Relaxed structures: Fm-3m NaBr(110) on F-43m LiZnN(110)

2 cells of NaBr(110) on 3 of LiZnN(110), with [001] along [1-1-2]; the film is strained by +1.1% and +1.1% in the plane and −0.7% along its normal. The learned potential PET-MAD placed the film on the substrate, for up to three pairs of terminations. DFT then relaxed up to 6 Å on each side of the interface, with the rest of the substrate held and the rest of the film rigid, and the same atoms of each slab alone.

The interface (18 Br, 39 Li, 39 N, 18 Na and 39 Zn atoms), relaxed in r2SCAN+rVV10:
153
Lattice="3.4364 4.8597 0 -6.8727 4.8597 0 0 0 53.76" pbc="T T F"
Li -0.003 0.002 6.954
Li -3.439 4.862 6.954
Li -0.003 4.862 6.954
N -1.715 3.62 7.311
N 1.721 3.62 7.311
N -1.715 8.48 7.311
Zn -3.436 2.649 7.469
Zn 0 2.649 7.469
Zn -3.436 7.509 7.469
N 0 1.207 8.934
Zn -5.156 4.84 8.909
Zn -1.72 4.84 8.909
Zn 1.717 4.84 8.909
N -3.436 6.067 8.934
N 0 6.067 8.934
Li -1.718 2.38 9.048
Li -5.154 7.239 9.048
Li -1.718 7.239 9.048
Li -0.001 0.005 10.667
Zn -3.436 2.446 10.707
Zn 0.001 2.446 10.707
N -5.154 3.646 10.697
N -1.717 3.645 10.697
N 1.719 3.645 10.697
Li -3.437 4.864 10.667
Li -0.001 4.864 10.667
Zn -3.436 7.306 10.707
N 0 1.215 12.393
Li -1.718 2.43 12.393
Li 1.718 2.43 12.393
Zn -5.154 4.86 12.393
Zn -1.718 4.86 12.393
Zn 1.718 4.86 12.393
N -3.436 6.075 12.393
N 0 6.075 12.393
Li -1.718 7.29 12.393
Li 0 0 14.111
Zn -3.436 2.43 14.111
Zn 0 2.43 14.111
N -5.154 3.645 14.111
N -1.718 3.645 14.111
N 1.718 3.645 14.111
Li -3.436 4.86 14.111
Li 0 4.86 14.111
Zn -3.436 7.29 14.111
N 0 1.215 15.829
Li -1.718 2.43 15.829
Li 1.718 2.43 15.829
Zn -5.154 4.86 15.829
Zn -1.718 4.86 15.829
Zn 1.718 4.86 15.829
N -3.436 6.075 15.829
N 0 6.075 15.829
Li -1.718 7.29 15.829
Li 0 0 17.548
Zn -3.436 2.43 17.548
Zn 0 2.43 17.548
N -5.154 3.645 17.548
N -1.718 3.645 17.548
N 1.718 3.645 17.548
Li -3.436 4.86 17.548
Li 0 4.86 17.548
Zn -3.436 7.29 17.548
N 0 1.215 19.266
Li -1.718 2.43 19.266
Li 1.718 2.43 19.266
Zn -5.154 4.86 19.266
Zn -1.718 4.86 19.266
Zn 1.718 4.86 19.266
N -3.436 6.075 19.266
N 0 6.075 19.266
Li -1.718 7.29 19.266
Li 0 0 20.984
Zn -3.436 2.43 20.984
Zn 0 2.43 20.984
N -5.155 3.645 20.984
N -1.718 3.645 20.984
N 1.718 3.645 20.984
Li -3.436 4.86 20.984
Li 0 4.86 20.984
Zn -3.436 7.29 20.984
N 0 1.215 22.702
Li -1.718 2.43 22.702
Li 1.718 2.43 22.702
Zn -5.154 4.86 22.702
Zn -1.718 4.86 22.702
Zn 1.718 4.86 22.702
N -3.436 6.075 22.702
N 0 6.075 22.702
Li -1.718 7.29 22.702
Zn -3.439 2.449 24.396
Zn 0.01 2.453 24.378
N -5.157 3.647 24.417
N -1.716 3.643 24.373
N 1.719 3.655 24.414
Li -3.478 4.878 24.418
Li 0.029 4.874 24.444
Zn -3.447 7.319 24.395
Li 0.013 0.019 24.461
Li -1.661 2.401 26.046
Li 1.67 2.401 26.073
Zn -1.758 4.85 26.093
N 0.002 6.079 26.137
Li -1.742 7.232 26.078
N 0.023 1.219 26.186
Zn -5.137 4.844 26.235
Zn 1.751 4.87 26.226
N -3.463 6.087 26.154
Zn -3.402 2.693 27.565
Zn -3.491 7.518 27.636
N -1.714 3.658 27.686
Zn -0.015 2.635 27.751
N -1.732 8.415 27.837
N 1.707 3.686 27.858
Li -0.135 4.937 27.916
Li -6.783 4.947 28.148
Li -3.272 4.914 28.163
Br -0.145 1.666 30.236
Na -1.6 7.825 30.236
Na 1.606 4.039 30.273
Br -3.293 5.318 30.529
Br 0.032 5.943 32.143
Na -1.732 3.525 32.198
Na -5.185 5.965 32.514
Br -3.444 8.416 32.474
Br -0.038 2.397 34.383
Br -3.429 4.693 34.423
Na 1.686 4.83 34.398
Na -1.699 7.105 34.377
Na -1.729 3.542 36.478
Na -5.166 5.972 36.478
Br -0.011 5.972 36.478
Br -3.448 8.402 36.478
Br -0.011 2.327 38.546
Br -3.448 4.757 38.546
Na 1.707 4.757 38.546
Na -1.729 7.187 38.546
Na -1.729 3.542 40.614
Na -5.166 5.972 40.614
Br -0.011 5.972 40.614
Br -3.448 8.402 40.614
Br -0.01 2.328 42.698
Br -3.446 4.758 42.698
Na 1.704 4.758 42.65
Na -1.732 7.188 42.65
Br -0.011 5.976 44.722
Br -3.447 8.406 44.722
Na -1.723 3.547 44.846
Na -5.16 5.977 44.846
Na 1.706 4.765 46.629
Na -1.731 7.195 46.629
Br -0.007 2.328 46.851
Br -3.443 4.758 46.851

The strained slab of Fm-3m NaBr(110) alone (18 Br and 18 Na atoms), relaxed in r2SCAN+rVV10:
36
Lattice="3.4364 4.8597 0 -6.8727 4.8597 0 0 0 30.24" pbc="T T F"
Br -0.007 2.341 6.814
Br -3.443 4.777 6.817
Na 1.699 4.771 7.031
Na -1.734 7.212 7.033
Na -1.724 3.56 8.807
Na -5.161 5.992 8.814
Br -0.012 5.993 8.941
Br -3.448 8.423 8.944
Br -0.009 2.345 10.971
Br -3.445 4.774 10.972
Na 1.704 4.773 11.017
Na -1.732 7.204 11.013
Na -1.728 3.56 13.053
Na -5.164 5.99 13.053
Br -0.009 5.99 13.053
Br -3.446 8.42 13.053
Br -0.01 2.345 15.121
Br -3.446 4.775 15.121
Na 1.709 4.775 15.121
Na -1.728 7.205 15.121
Na -1.728 3.56 17.189
Na -5.164 5.99 17.189
Br -0.009 5.99 17.189
Br -3.446 8.42 17.189
Na 1.706 4.776 19.225
Na -1.731 7.206 19.225
Br -0.008 2.346 19.273
Br -3.444 4.776 19.273
Br -0.009 5.994 21.297
Br -3.446 8.424 21.297
Na -1.721 3.565 21.421
Na -5.158 5.995 21.421
Na 1.707 4.783 23.204
Na -1.729 7.213 23.204
Br -0.005 2.346 23.426
Br -3.441 4.776 23.426
